Relaxed structures from a DFT study of interstitial H near the interface of SiO2 on Si(110)

They can include metastable forms and reference structures, such as a clean host or a free molecule. Learned potentials proposed many of the starting structures, and made any amorphous part.

A periodic cell (H13O146Si304, net moment 1 μB), relaxed in HSE06:
463
Lattice="10.8886 11.5491 0 -10.8886 11.5491 0 -0.1241 0.8352 31.0585" pbc="T T T"
Si 1.534 4.095 0.545
Si 1.538 15.645 0.538
Si -9.372 11.863 0.64
Si 1.523 11.863 0.632
Si -2.948 13.714 0.635
Si 7.939 13.715 0.649
Si 2.875 6.047 0.69
Si -2.92 6.086 0.652
Si 1.45 7.901 0.689
Si -8.152 9.867 0.732
Si 2.741 9.866 0.726
Si -2.922 17.632 0.652
Si 2.879 17.597 0.685
Si 1.45 19.448 0.69
Si -2.819 9.933 0.816
Si 8.068 9.93 0.82
Si -7.97 13.75 0.787
Si 2.921 13.751 0.784
Si -4.193 8.038 0.87
Si 6.694 8.034 0.872
Si -4.254 11.769 0.851
Si 6.635 11.768 0.851
Si -4.205 15.684 0.869
Si 6.686 15.687 0.868
Si -1.371 2.202 2.448
Si 0.039 4.119 2.442
Si -1.365 13.751 2.417
Si 0.044 15.668 2.432
Si 0.022 0.298 2.509
Si -1.357 6.042 2.458
Si 0.027 11.847 2.497
Si -1.356 17.589 2.454
Si 0.005 7.96 2.561
Si -1.332 9.912 2.619
Si 0.005 19.508 2.562
Si -1.335 21.457 2.625
Si 4.079 6.039 2.708
Si -6.884 9.883 2.714
Si 4.009 9.881 2.708
Si 4.085 17.591 2.702
Si -5.496 7.995 2.786
Si 5.392 7.99 2.788
Si -5.535 11.799 2.779
Si 5.356 11.799 2.78
Si -6.823 13.757 2.805
Si 4.069 13.758 2.801
Si -5.479 15.671 2.798
Si 5.413 15.671 2.798
Si -2.691 13.746 4.412
Si 1.296 4.127 4.48
Si -2.687 6.045 4.461
Si 1.31 7.963 4.538
Si -9.585 11.83 4.517
Si 1.309 11.827 4.506
Si 8.197 13.746 4.456
Si 1.302 15.68 4.469
Si -2.684 17.587 4.457
Si 1.31 19.514 4.538
Si 2.663 6.042 4.564
Si -4.039 7.977 4.599
Si 6.849 7.963 4.599
Si -8.244 9.898 4.594
Si -2.69 9.905 4.552
Si 2.649 9.893 4.586
Si 8.194 9.897 4.558
Si -4.055 11.822 4.58
Si 6.835 11.819 4.581
Si -8.245 13.755 4.627
Si 2.646 13.756 4.621
Si -4.038 15.669 4.604
Si 6.852 15.672 4.605
Si 2.668 17.596 4.556
Si -1.38 2.195 6.422
Si -0.032 4.125 6.427
Si -1.382 6.051 6.429
Si -0.02 11.821 6.447
Si -1.369 13.744 6.362
Si -0.025 15.677 6.415
Si -1.378 17.598 6.423
Si 4.09 17.605 6.442
Si -0.027 0.273 6.458
Si 4.069 6.04 6.462
Si -5.442 7.98 6.484
Si -0.024 7.967 6.473
Si 5.445 7.958 6.485
Si -6.82 9.9 6.476
Si -1.368 9.897 6.485
Si 4.088 9.885 6.457
Si -5.452 11.828 6.482
Si 5.438 11.823 6.476
Si -6.82 13.752 6.497
Si 4.075 13.752 6.488
Si -5.445 15.669 6.494
Si 5.446 15.674 6.488
Si -0.024 19.516 6.473
Si -1.373 21.443 6.491
Si 1.392 11.799 8.341
Si -2.75 13.746 8.256
Si 1.386 15.695 8.316
Si -2.748 17.599 8.35
Si 1.342 4.123 8.353
Si 2.71 6.043 8.385
Si -2.75 6.051 8.355
Si -4.111 7.974 8.42
Si 1.356 7.971 8.386
Si 6.777 7.97 8.42
Si -8.176 9.897 8.405
Si -2.748 9.895 8.391
Si 2.745 9.876 8.381
Si 8.138 9.893 8.397
Si -9.539 11.821 8.377
Si -4.104 11.82 8.407
Si 6.781 11.82 8.401
Si -8.184 13.748 8.405
Si 2.716 13.749 8.396
Si 8.14 13.746 8.35
Si -4.1 15.673 8.415
Si 6.785 15.673 8.409
Si 2.744 17.614 8.36
Si 1.356 19.518 8.385
Si -1.095 13.744 9.88
Si 0.044 15.731 10.23
Si -1.382 2.195 10.269
Si -0.027 4.126 10.272
Si 4.062 6.046 10.313
Si -1.383 6.056 10.272
Si -5.465 7.976 10.348
Si -0.015 7.976 10.31
Si 5.424 7.969 10.348
Si -6.83 9.895 10.341
Si -1.383 9.895 10.302
Si 4.065 9.892 10.335
Si -10.911 11.817 10.296
Si -5.476 11.825 10.323
Si 0.047 11.763 10.257
Si 5.421 11.818 10.319
Si -6.839 13.745 10.33
Si 4.065 13.746 10.319
Si -5.474 15.664 10.326
Si 5.421 15.672 10.323
Si -1.389 17.6 10.268
Si 4.067 17.6 10.307
Si -0.014 19.517 10.309
Si -1.377 21.439 10.305
H -2.128 13.744 11.177
Si 1.326 4.131 12.202
Si -2.744 6.055 12.196
Si 2.691 6.053 12.226
Si -2.73 9.896 12.235
Si 8.157 9.89 12.229
Si -9.563 11.809 12.231
Si 1.334 11.816 12.231
Si 6.789 11.807 12.227
Si -8.22 13.743 12.232
Si 2.684 13.744 12.221
Si 8.14 13.741 12.189
Si 1.334 15.674 12.2
Si 6.788 15.674 12.232
Si -2.742 17.598 12.201
Si 2.698 17.599 12.22
Si 1.332 19.518 12.25
Si -4.104 7.984 12.274
Si 1.332 7.978 12.25
Si 6.785 7.977 12.272
Si -8.196 9.893 12.268
Si 2.7 9.896 12.262
Si -4.175 11.754 12.277
Si -4.175 15.724 12.28
Si -2.995 13.738 12.522
Si -1.37 2.189 14.087
Si -0.033 4.123 14.119
Si -1.393 6.059 14.112
Si 4.045 6.088 14.15
Si 5.417 11.818 14.139
Si -6.839 13.728 14.126
Si 4.068 13.729 14.114
Si -0.035 15.675 14.114
Si 5.407 15.66 14.14
Si -1.396 17.607 14.117
Si 4.078 17.613 14.126
Si -5.479 7.99 14.206
Si -0.024 7.974 14.185
Si 5.411 7.991 14.205
Si -6.888 9.877 14.239
Si -1.398 9.885 14.17
Si 4.036 9.901 14.214
Si -5.523 11.794 14.181
Si -0.03 11.806 14.154
Si -1.364 13.737 14.17
Si -5.533 15.683 14.18
Si -0.026 19.519 14.184
Si -1.395 21.433 14.164
Si -0.03 23.359 14.156
Si 1.451 15.65 15.946
Si 1.448 4.107 15.95
Si -2.822 6.05 15.974
Si 2.688 6.077 16.042
Si -2.824 9.9 16.048
Si 8.07 9.899 16.043
Si 6.782 11.85 16.045
Si 2.764 13.711 16.05
Si 8.207 13.746 16.015
Si -4.117 15.642 16.05
Si 6.784 15.638 16.039
Si -2.829 17.598 15.977
Si 2.707 17.611 16.022
Si -9.577 11.841 16.097
Si -4.12 11.844 16.062
Si 1.321 11.844 16.092
Si -8.137 13.711 16.061
Si -2.699 13.744 16.073
Si -4.194 7.981 16.19
Si 1.278 7.973 16.161
Si 6.695 7.983 16.189
Si -8.252 9.881 16.181
Si 2.661 9.895 16.164
Si 1.277 19.5 16.159
Si -1.398 5.935 17.796
Si 0.163 15.739 17.847
Si -1.403 17.479 17.797
Si -1.26 2.329 17.916
Si 0.166 4.193 17.852
Si -1.484 21.511 17.949
Si 4.022 5.976 17.967
Si -0.233 7.965 18.004
Si -1.487 9.967 17.951
Si -5.451 11.786 18
Si -0.052 11.818 18.027
Si 5.453 11.79 17.986
Si -6.78 13.725 17.996
Si 4.118 13.724 17.988
Si -1.263 13.875 17.952
Si -5.442 15.65 17.998
Si 5.454 15.649 17.99
Si 4.027 17.52 17.957
Si -0.234 19.503 18.002
Si -0.059 23.368 18.028
Si 3.982 9.973 18.149
Si -5.621 7.932 18.156
Si 5.271 7.934 18.157
Si -6.921 9.966 18.156
O -2.315 5.506 19.103
O 8.586 14.306 19.121
O -2.316 17.049 19.106
H -7.68 13.737 19.185
H 3.216 13.734 19.176
O -2.272 14.304 19.183
O 0.994 4.337 19.284
O 3.098 5.92 19.323
O -2.369 10.113 19.339
O 8.525 10.099 19.341
O -4.492 11.697 19.334
O 6.415 11.699 19.318
O 0.99 15.888 19.28
O 3.1 17.459 19.31
O -10.039 11.611 19.385
O 0.857 11.604 19.382
O -4.521 15.652 19.371
O 6.364 15.668 19.372
O -7.777 10.285 19.54
O 3.127 10.296 19.533
O -4.822 7.67 19.591
O 6.07 7.67 19.592
Si -2.942 4.133 19.692
Si -2.943 15.683 19.711
Si 1.896 5.322 20.207
Si 7.42 10.847 20.245
Si 1.898 16.87 20.199
Si 0.277 7.921 20.285
Si -9.141 10.663 20.345
Si 1.762 10.663 20.341
Si -3.474 10.848 20.251
Si 0.272 19.466 20.283
O 1.064 9.264 20.732
O 1.038 20.819 20.735
O 1.032 6.563 20.769
O 1.043 18.116 20.765
H -1.039 7.947 20.947
H -1.045 19.474 20.944
Si -4.787 8.179 21.118
Si 6.104 8.183 21.119
O -4.228 9.694 21.093
O 6.657 9.7 21.089
O -2.602 4.127 21.245
O -2.822 11.89 21.297
O 8.071 11.889 21.293
O -2.638 15.707 21.268
O 2.48 4.507 21.46
O 2.477 16.052 21.452
O -8.962 11.462 21.727
O 1.933 11.461 21.724
O -6.264 8.221 21.793
O 4.628 8.22 21.795
O -3.914 7.202 22.089
O -3.907 18.759 22.091
O 4.929 15.511 22.345
O -7.824 13.646 22.361
O 3.066 13.644 22.36
O -5.956 15.51 22.358
Si -7.552 15.228 22.521
Si 3.335 15.228 22.514
Si -2.175 4.596 22.708
Si -2.183 16.151 22.728
O -1.713 6.153 22.788
Si -3.2 12.374 22.792
Si 7.688 12.376 22.786
O -4.286 13.558 22.798
O 6.599 13.558 22.785
O -1.712 17.706 22.811
Si -8.831 12.523 22.935
Si 2.059 12.521 22.933
O -0.947 3.708 23.235
O -0.952 15.252 23.227
Si -2.793 7.263 23.276
Si -2.793 18.821 23.284
O 0.685 1.683 23.419
Si -6.443 8.338 23.397
Si 4.448 8.338 23.399
O -2.475 8.855 23.44
O 0.686 13.231 23.416
Si -4.82 14.958 23.385
Si 6.068 14.96 23.369
O -2.474 20.412 23.446
O -3.542 4.382 23.568
O -3.884 11.152 23.562
O 7.005 11.157 23.56
O -1.869 12.808 23.568
O 9.016 12.816 23.563
O -3.542 15.928 23.6
O -7.673 9.292 23.767
O 3.215 9.29 23.767
Si -0.697 2.285 23.964
O 4.107 6.87 24.007
O -5.063 8.907 24.037
O 5.826 8.912 24.038
Si -0.697 13.832 23.962
O 2.926 15.595 24.046
O 4.103 18.419 24.004
O 2.924 4.043 24.052
Si -3.659 9.703 24.19
Si 7.228 9.711 24.193
O -8.223 11.777 24.24
O 2.664 11.775 24.239
H 0.386 9.188 24.639
O 0.793 10.053 24.627
H 0.386 20.739 24.638
O 0.794 21.604 24.627
O -3.047 6.841 24.84
Si -8.5 10.267 24.758
Si 2.388 10.265 24.758
O -5.56 14.815 24.827
O 5.334 14.824 24.815
O -3.054 18.402 24.848
Si -7.005 15.343 25.341
Si 3.889 15.345 25.334
Si 3.603 6.697 25.539
Si 3.601 18.247 25.536
O -0.778 2.535 25.57
O 2.001 6.956 25.647
O -0.776 14.089 25.566
O 2 18.508 25.646
O -3.281 9.924 25.743
O 7.604 9.933 25.746
O -0.595 7.15 25.936
O -0.597 18.708 25.937
O -1.817 4.881 26.134
O 3.995 5.229 26.089
Si -2.075 6.474 26.085
O -1.814 16.437 26.133
O 3.994 16.779 26.085
Si -2.076 18.03 26.088
O -8.006 10.028 26.287
O 2.882 10.027 26.287
H -4.195 12.257 26.271
H 6.686 12.262 26.284
O -7.638 14.23 26.307
O 3.26 14.229 26.3
O -6.525 7.839 26.373
O 4.364 7.839 26.376
Si -1.419 3.44 26.748
Si 0.812 7.03 26.735
Si -1.421 14.993 26.743
Si 0.81 18.583 26.733
Si -4.099 10.887 26.772
Si 6.785 10.89 26.779
O -5.56 10.268 26.958
O 5.325 10.268 26.965
Si -6.802 9.275 27.064
Si 4.084 9.274 27.067
O -2.755 7.033 27.435
O -2.752 14.357 27.421
O 8.143 14.352 27.434
O -2.755 18.586 27.44
O -9.502 12.843 27.606
O 1.394 12.842 27.599
O 0.896 5.757 27.693
O 1.019 8.299 27.697
Si -8.231 13.823 27.739
Si 2.664 13.824 27.731
O 0.891 17.306 27.687
O 1.021 19.848 27.7
O -0.394 3.588 27.993
O -0.397 15.135 27.991
O -3.382 10.87 28.217
O 7.504 10.866 28.224
O -1 12.018 28.372
O 9.884 12.016 28.379
O 2.187 3.622 28.506
O -1.186 9.421 28.526
O 2.188 15.172 28.495
O -1.186 20.968 28.527
Si 0.809 4.456 28.617
O -7.01 8.902 28.627
O 3.873 8.9 28.63
O -7.13 13.037 28.629
O 3.766 13.043 28.624
Si 0.809 16.004 28.61
O -3.504 4.955 28.729
O -3.515 16.505 28.72
Si -3.469 6.552 28.795
Si -10.33 12.109 28.778
Si 0.564 12.11 28.77
Si -3.434 14.91 28.783
Si 7.466 14.91 28.796
Si -3.474 18.1 28.795
O -4.977 7.138 28.873
Si 0.375 9.174 28.872
O 1.132 10.603 28.939
Si -1.943 10.803 28.894
Si 8.943 10.798 28.899
O -4.952 14.392 28.872
O 5.946 14.393 28.881
O -4.98 18.689 28.875
Si 0.374 20.721 28.874
O 1.13 22.152 28.945
Si -6.122 7.995 29.637
Si 4.763 7.994 29.64
Si -6.076 13.608 29.709
Si 4.816 13.61 29.709
O -2.596 6.985 30.101
O -2.584 14.473 30.102
O 8.313 14.476 30.118
O -2.599 18.527 30.102
O 0.575 4.852 30.166
O -10.197 12.862 30.205
O 0.699 12.864 30.197
O 0.579 16.4 30.16
O 0.497 8.504 30.333
O 0.496 20.051 30.335
O 3.761 7.003 30.439
O 3.763 18.554 30.434
O -2.055 10.887 30.496
O 8.834 10.878 30.501
H 3.558 10.701 30.643
O -5.355 12.448 30.569
O 5.532 12.448 30.57
O -5.365 8.986 30.658
O 5.52 8.986 30.661
H -7.332 10.706 30.651
O -6.881 14.579 30.72
O 4.009 14.583 30.715
H -5.291 16.577 30.799
H 5.6 16.577 30.798

A periodic cell (H13O146Si304, charge -1), relaxed in HSE06:
463
Lattice="10.8886 11.5491 0 -10.8886 11.5491 0 -0.1241 0.8352 31.0585" pbc="T T T"
Si 1.529 4.094 0.55
Si 1.531 15.644 0.55
Si -9.376 11.863 0.645
Si 1.514 11.862 0.645
Si 2.872 6.047 0.695
Si -2.925 6.087 0.658
Si 1.445 7.899 0.695
Si -8.155 9.867 0.74
Si 2.734 9.866 0.738
Si -2.953 13.716 0.653
Si 7.934 13.715 0.657
Si -2.925 17.634 0.655
Si 2.873 17.597 0.695
Si 1.445 19.449 0.695
Si -2.824 9.933 0.823
Si 8.064 9.931 0.822
Si -7.975 13.749 0.795
Si 2.915 13.75 0.793
Si -4.2 8.038 0.876
Si 6.689 8.036 0.875
Si -4.26 11.769 0.859
Si 6.629 11.768 0.857
Si -4.21 15.686 0.874
Si 6.68 15.687 0.874
Si 0.034 4.119 2.448
Si -1.377 13.752 2.449
Si 0.035 15.668 2.445
Si 0.017 0.299 2.514
Si -1.377 2.202 2.456
Si -1.364 6.042 2.465
Si 0.017 11.848 2.511
Si -1.365 17.59 2.463
Si -0.002 7.96 2.566
Si -1.342 9.911 2.63
Si -0.002 19.508 2.566
Si -1.342 21.458 2.629
Si 4.075 6.039 2.713
Si -6.888 9.884 2.721
Si 4.003 9.881 2.719
Si 4.077 17.591 2.712
Si -5.502 7.995 2.793
Si 5.387 7.991 2.792
Si -5.538 11.801 2.787
Si 5.35 11.8 2.786
Si -6.827 13.758 2.812
Si 4.063 13.758 2.809
Si -5.481 15.671 2.805
Si 5.407 15.672 2.804
Si 1.293 4.127 4.485
Si -2.695 6.045 4.469
Si 1.303 7.964 4.543
Si -9.588 11.832 4.522
Si 1.3 11.829 4.52
Si -2.694 13.747 4.458
Si 8.19 13.747 4.464
Si 1.293 15.679 4.482
Si -2.695 17.588 4.468
Si 1.303 19.514 4.543
Si 2.659 6.044 4.569
Si -4.051 7.975 4.611
Si 6.837 7.966 4.61
Si -8.249 9.897 4.601
Si -2.702 9.905 4.565
Si 2.641 9.896 4.597
Si 8.187 9.898 4.564
Si -4.064 11.825 4.592
Si 6.827 11.82 4.59
Si -8.245 13.757 4.637
Si 2.638 13.757 4.629
Si -4.046 15.668 4.616
Si 6.844 15.673 4.614
Si 2.659 17.595 4.566
Si -1.383 2.196 6.427
Si -0.035 4.127 6.433
Si -1.386 6.052 6.435
Si -1.393 13.746 6.425
Si -0.036 15.671 6.427
Si -1.387 17.596 6.434
Si -0.03 0.274 6.464
Si 4.063 6.04 6.468
Si -5.456 7.975 6.499
Si -0.033 7.973 6.477
Si 5.432 7.965 6.498
Si -6.827 9.902 6.484
Si -1.377 9.901 6.497
Si 4.067 9.893 6.477
Si -5.453 11.825 6.496
Si -0.031 11.829 6.459
Si 5.429 11.825 6.485
Si -6.821 13.753 6.508
Si 4.063 13.753 6.498
Si -5.445 15.674 6.508
Si 5.436 15.674 6.497
Si 4.068 17.598 6.462
Si -0.033 19.513 6.477
Si -1.377 21.445 6.496
Si 1.349 15.681 8.347
Si 1.345 4.125 8.355
Si -2.756 6.052 8.362
Si 2.702 6.053 8.388
Si -4.114 7.975 8.428
Si 1.346 7.974 8.388
Si 6.774 7.971 8.427
Si -8.184 9.89 8.41
Si -2.756 9.899 8.402
Si 2.715 9.894 8.403
Si 8.133 9.895 8.403
Si -9.536 11.823 8.38
Si -4.106 11.828 8.42
Si 1.356 11.816 8.372
Si 6.778 11.823 8.407
Si -2.744 13.747 8.368
Si 8.138 13.747 8.355
Si -8.181 13.75 8.421
Si 2.703 13.75 8.406
Si -4.102 15.668 8.428
Si 6.781 15.673 8.414
Si -2.756 17.597 8.36
Si 2.714 17.599 8.382
Si 1.346 19.518 8.388
Si -1.321 13.747 10.236
Si -1.379 2.196 10.272
Si -0.024 4.128 10.275
Si 4.06 6.042 10.306
Si -1.382 6.055 10.275
Si -0.018 7.98 10.314
Si 5.414 7.972 10.35
Si -6.83 9.904 10.335
Si -1.38 9.901 10.311
Si 4.06 9.896 10.341
Si -10.908 11.818 10.299
Si -5.46 11.825 10.338
Si 0.003 11.813 10.297
Si 5.415 11.822 10.323
Si -6.82 13.748 10.337
Si 4.055 13.747 10.328
Si -5.461 15.669 10.342
Si -0.001 15.684 10.272
Si 5.416 15.671 10.328
Si -1.385 17.597 10.278
Si 4.062 17.599 10.313
Si -0.018 19.516 10.314
Si -1.375 21.443 10.308
Si -5.474 7.977 10.35
H -3.952 13.741 10.537
Si -2.95 13.744 11.91
Si 1.334 4.133 12.202
Si -2.744 6.048 12.197
Si 2.697 6.057 12.219
Si -2.726 9.874 12.245
Si 8.157 9.901 12.23
Si -9.554 11.811 12.232
Si 1.329 11.81 12.242
Si 6.79 11.814 12.228
Si -8.211 13.745 12.227
Si 2.672 13.745 12.227
Si 8.142 13.743 12.191
Si 1.33 15.684 12.212
Si 6.789 15.671 12.232
Si -2.738 17.624 12.211
Si 2.698 17.6 12.227
Si -4.101 7.972 12.269
Si 1.336 7.977 12.253
Si 6.788 7.993 12.268
Si -8.19 9.893 12.262
Si 2.699 9.899 12.269
Si -4.123 11.75 12.258
Si -4.123 15.735 12.26
Si 1.336 19.523 12.253
Si -1.461 13.738 13.941
Si -1.363 2.19 14.087
Si -0.028 4.126 14.117
Si -1.387 6.063 14.111
Si 4.072 6.073 14.131
Si 5.416 11.821 14.139
Si -0.057 11.856 14.146
Si -6.812 13.73 14.113
Si 4.066 13.731 14.114
Si -0.06 15.63 14.109
Si 5.407 15.66 14.139
Si -1.377 17.599 14.116
Si 4.084 17.619 14.127
Si -5.472 7.994 14.202
Si -0.02 7.98 14.186
Si 5.417 7.992 14.201
Si -6.86 9.896 14.22
Si -1.378 9.897 14.168
Si 4.041 9.899 14.215
Si -5.477 11.805 14.163
Si -5.487 15.676 14.161
Si -0.021 19.517 14.186
Si -1.389 21.434 14.163
Si -0.023 23.36 14.155
Si 1.463 4.105 15.942
Si 1.447 15.652 15.925
Si -2.819 6.054 15.971
Si 2.71 6.071 16.025
Si -2.815 9.907 16.038
Si 8.073 9.9 16.04
Si 6.786 11.851 16.044
Si -8.114 13.713 16.049
Si -2.655 13.749 15.959
Si 2.761 13.713 16.048
Si 8.21 13.747 16.012
Si -4.093 15.63 16.043
Si 6.789 15.641 16.034
Si -2.818 17.596 15.969
Si 2.709 17.608 16.017
Si -9.56 11.846 16.09
Si 1.312 11.849 16.072
Si -4.094 11.864 16.053
Si -4.186 7.989 16.185
Si 1.296 7.968 16.15
Si 6.703 7.981 16.184
Si -8.228 9.89 16.166
Si 2.661 9.903 16.157
Si 1.296 19.51 16.15
Si 0.174 4.195 17.838
Si -1.39 5.937 17.787
Si 0.173 15.739 17.831
Si -1.392 17.481 17.787
Si -1.25 2.33 17.907
Si -1.477 9.971 17.939
Si -1.26 13.88 17.879
Si 4.032 17.522 17.95
Si -1.476 21.514 17.941
Si 4.036 5.97 17.954
Si -0.223 7.966 17.989
Si -5.428 11.794 17.987
Si -0.05 11.827 18.008
Si 5.453 11.791 17.982
Si -6.764 13.728 17.99
Si 4.121 13.728 17.983
Si -5.421 15.649 17.99
Si 5.461 15.651 17.983
Si -0.223 19.507 17.99
Si -0.048 23.37 18.018
Si -5.615 7.936 18.149
Si 5.272 7.936 18.147
Si -6.904 9.978 18.145
Si 3.979 9.976 18.14
O -2.298 5.506 19.103
O -2.295 14.303 19.098
O 8.603 14.306 19.122
O -2.299 17.052 19.105
H -7.665 13.739 19.179
H 3.227 13.739 19.178
O 0.991 4.341 19.279
O 3.112 5.905 19.312
O -2.354 10.109 19.337
O 8.536 10.105 19.338
O -4.482 11.695 19.334
O 6.415 11.695 19.318
O 0.994 15.882 19.272
O 3.108 17.455 19.308
O -10.036 11.611 19.383
O 0.852 11.62 19.375
O -4.515 15.67 19.378
O 6.376 15.668 19.364
O -7.762 10.302 19.531
O 3.121 10.301 19.526
O -4.819 7.67 19.589
O 6.069 7.672 19.586
Si -2.93 4.133 19.685
Si -2.929 15.675 19.681
Si 1.901 5.324 20.194
Si -3.461 10.845 20.244
Si 7.426 10.845 20.239
Si 1.9 16.867 20.188
Si 0.282 7.924 20.268
Si -9.129 10.665 20.335
Si 1.754 10.672 20.328
Si 0.284 19.468 20.268
O 1.053 9.275 20.723
O 1.062 20.814 20.725
O 1.05 6.574 20.758
O 1.046 18.114 20.755
H -1.031 7.935 20.938
H -1.029 19.486 20.938
Si -4.781 8.181 21.113
Si 6.105 8.182 21.111
O -4.213 9.692 21.093
O 6.668 9.696 21.087
O -2.602 4.126 21.243
O -2.586 15.658 21.238
O -2.812 11.886 21.296
O 8.072 11.887 21.292
O 2.475 16.053 21.449
O 2.471 4.508 21.455
O -8.962 11.457 21.725
O 1.926 11.463 21.719
O -6.257 8.226 21.793
O 4.629 8.225 21.791
O -3.913 7.201 22.09
O -3.915 18.753 22.086
O -5.965 15.505 22.343
O 4.927 15.506 22.344
O -7.834 13.645 22.358
O 3.06 13.645 22.359
Si -7.56 15.227 22.511
Si 3.332 15.228 22.51
Si -2.177 4.592 22.705
Si -2.173 16.138 22.699
O -1.714 6.149 22.793
Si -3.201 12.372 22.786
Si 7.686 12.37 22.784
O -4.296 13.549 22.788
O 6.594 13.55 22.789
O -1.715 17.697 22.782
Si -8.837 12.518 22.931
Si 2.053 12.52 22.928
O -0.95 3.704 23.236
O -0.946 15.258 23.242
Si -2.794 7.259 23.277
Si -2.794 18.807 23.272
O 0.679 1.674 23.422
Si -6.439 8.34 23.396
Si 4.447 8.338 23.394
O -2.472 8.85 23.446
O 0.682 13.226 23.422
Si -4.824 14.955 23.363
Si 6.065 14.954 23.367
O -2.473 20.399 23.441
O -3.544 4.375 23.567
O -3.879 11.149 23.561
O 7.007 11.147 23.557
O -1.878 12.817 23.569
O 9.01 12.812 23.567
O -3.544 15.926 23.556
O -7.67 9.292 23.767
O 3.216 9.29 23.765
Si -0.702 2.28 23.965
O 2.924 4.043 24.046
O 4.101 6.87 24.001
O -5.061 8.907 24.042
O 5.826 8.906 24.039
Si -0.699 13.832 23.967
O 2.925 15.595 24.043
O 4.103 18.421 24.002
Si -3.656 9.702 24.191
Si 7.231 9.7 24.188
O -8.225 11.777 24.239
O 2.664 11.775 24.234
H 0.394 9.181 24.606
O 0.795 10.049 24.63
H 0.397 20.729 24.611
O 0.797 21.598 24.631
O -3.052 6.837 24.841
Si -8.497 10.266 24.758
Si 2.39 10.266 24.755
O -5.555 14.824 24.813
O 5.331 14.821 24.814
O -3.048 18.384 24.836
Si -7.001 15.343 25.332
Si 3.885 15.344 25.331
Si 3.597 6.696 25.533
Si 3.598 18.246 25.534
O -0.784 2.532 25.572
O 1.996 6.954 25.645
O -0.78 14.081 25.574
O 1.997 18.505 25.645
O -3.278 9.925 25.744
O 7.609 9.925 25.741
O -0.601 7.146 25.937
O -0.6 18.696 25.937
O -1.824 4.878 26.138
O 3.993 5.228 26.082
Si -2.081 6.471 26.088
O -1.822 16.427 26.138
O 3.993 16.777 26.081
Si -2.081 18.02 26.085
O -8.001 10.03 26.287
O 2.887 10.031 26.284
H -4.202 12.254 26.273
H 6.686 12.254 26.271
O -7.63 14.229 26.301
O 3.255 14.23 26.299
O -6.529 7.836 26.373
O 4.359 7.836 26.371
Si 0.807 7.031 26.734
Si 0.807 18.58 26.733
Si -1.423 3.437 26.751
Si -4.098 10.885 26.774
Si 6.789 10.884 26.772
Si -1.422 14.986 26.752
O -5.556 10.259 26.964
O 5.332 10.259 26.963
Si -6.803 9.272 27.066
Si 4.085 9.272 27.064
O -2.761 7.032 27.437
O -2.749 14.35 27.438
O 8.141 14.35 27.441
O -2.763 18.582 27.434
O -9.497 12.845 27.604
O 1.392 12.844 27.604
O 0.892 5.759 27.694
O 1.016 8.301 27.693
Si -8.225 13.825 27.734
Si 2.663 13.826 27.733
O 0.893 17.307 27.692
O 1.016 19.849 27.694
O -0.393 3.587 27.992
O -0.394 15.136 27.994
O -3.38 10.871 28.218
O 7.509 10.871 28.216
O -1 12.018 28.379
O 9.888 12.018 28.379
O 2.19 3.626 28.496
O -1.186 9.422 28.53
O 2.19 15.175 28.496
O -1.186 20.971 28.529
Si 0.81 4.456 28.616
O -7.015 8.898 28.628
O 3.873 8.897 28.627
O -7.124 13.043 28.625
O 3.767 13.044 28.622
Si 0.81 16.005 28.616
O -3.505 4.955 28.73
O -3.508 16.504 28.725
Si -3.475 6.551 28.799
Si -10.325 12.11 28.777
Si 0.564 12.11 28.777
Si -3.429 14.909 28.799
Si 7.462 14.909 28.803
Si -3.476 18.1 28.796
O -4.984 7.135 28.876
Si 0.375 9.174 28.873
O 1.133 10.602 28.939
Si -1.944 10.803 28.901
Si 8.945 10.802 28.9
O -4.95 14.396 28.885
O 5.942 14.396 28.887
O -4.985 18.684 28.874
Si 0.375 20.723 28.873
O 1.133 22.152 28.938
Si -6.127 7.993 29.642
Si 4.76 7.992 29.641
Si -6.078 13.611 29.715
Si 4.812 13.611 29.714
O -2.602 6.985 30.105
O -2.581 14.476 30.12
O 8.31 14.476 30.124
O -2.604 18.533 30.102
O 0.577 4.848 30.166
O -10.192 12.862 30.204
O 0.698 12.863 30.203
O 0.579 16.4 30.165
O 0.5 8.502 30.332
O 0.5 20.052 30.332
O 3.755 7.005 30.44
O 3.756 18.554 30.44
O -2.06 10.885 30.501
O 8.827 10.883 30.5
O -5.359 12.449 30.573
O 5.529 12.448 30.573
O -5.369 8.985 30.66
O 5.519 8.985 30.659
H -7.34 10.706 30.655
H 3.549 10.704 30.653
O -6.891 14.579 30.72
O 3.999 14.579 30.718
H -5.293 16.574 30.8
H 5.596 16.575 30.802
